Relaxed point defects in GdAuO3 (Pbcm)

Each is one defect in a periodic cell, named by the atoms that it adds and removes. Nearby atoms may have rearranged, and its site needn't be the most stable one. Unless it was free, the lattice is the bulk crystal's, which may come from another functional.

One O vacancy (Au16Gd16O47), relaxed in r2SCAN:
79
Lattice="7.7136 0 -5.5803 15.4272 0 0 0 -12.7963 0" pbc="T T T"
O 22.153 -5.459 -5.553
O 10.583 -5.373 -5.568
O 14.424 -5.441 -5.552
O 8.728 -7.422 -5.537
O 12.536 -7.406 -5.465
O 16.408 -7.386 -5.549
O 20.254 -7.422 -5.532
O 18.293 -5.442 -5.541
Au 11.85 -10.406 -4.452
Au 7.965 -10.618 -4.211
Au 15.669 -10.634 -4.205
Au 19.508 -10.647 -4.176
Au 7.458 -4.245 -4.176
Au 11.361 -4.192 -4.179
Au 15.179 -4.229 -4.174
Au 19.058 -4.233 -4.175
Gd 8.733 -0.995 -4.207
Gd 16.429 -1.01 -4.229
Gd 20.308 -1.02 -4.226
Gd 12.566 -0.903 -4.203
Gd 6.657 -7.433 -4.124
Gd 14.427 -7.399 -4.14
Gd 18.291 -7.427 -4.125
Gd 10.556 -7.274 -4.091
O 10.85 -9.418 -2.977
O 4.873 -11.889 -2.871
O 12.476 -11.729 -2.897
O 16.406 -11.862 -2.844
O 8.734 -11.813 -2.842
O 6.978 -9.599 -2.793
O 14.692 -9.596 -2.787
O 6.696 -5.441 -2.789
O 10.58 -5.351 -2.765
O 14.456 -5.414 -2.77
O 18.301 -5.413 -2.786
O 4.65 -3.212 -2.796
O 8.455 -3.207 -2.79
O 12.363 -3.187 -2.784
O 16.169 -3.191 -2.79
O 6.742 -0.985 -2.81
O 10.587 -0.985 -2.795
O 14.41 -0.957 -2.792
O 18.293 -1.047 -2.815
O 4.763 -7.466 -2.684
O 16.448 -7.382 -2.739
O 8.692 -7.333 -2.736
O 12.586 -7.306 -2.709
O 18.563 -9.776 -2.603
Gd 2.842 -11.92 -1.489
Gd 10.577 -11.767 -1.455
Gd 14.371 -11.762 -1.456
Gd 6.713 -11.795 -1.44
Au 7.955 -8.561 -1.375
Au 15.679 -8.577 -1.369
Au 11.795 -8.547 -1.404
Gd 4.852 -5.495 -1.377
Gd 8.716 -5.388 -1.351
Gd 12.594 -5.378 -1.355
Gd 16.447 -5.403 -1.373
Au 3.647 -2.206 -1.402
Au 7.465 -2.169 -1.406
Au 11.345 -2.165 -1.406
Au 15.171 -2.153 -1.405
Au 4.136 -8.788 -1.129
O 4.822 -11.788 -0.115
O 1.015 -11.772 -0.043
O 8.695 -11.808 -0.031
O 12.54 -11.773 -0.048
O 6.959 -9.597 0
O 10.79 -9.597 0
O 14.655 -9.597 0
O 0.722 -3.199 0
O 4.654 -3.199 0
O 8.449 -3.199 0
O 12.332 -3.199 0
O 2.869 -1.025 -0.012
O 6.711 -0.957 -0.029
O 10.579 -0.956 -0.039
O 14.439 -0.939 -0.027
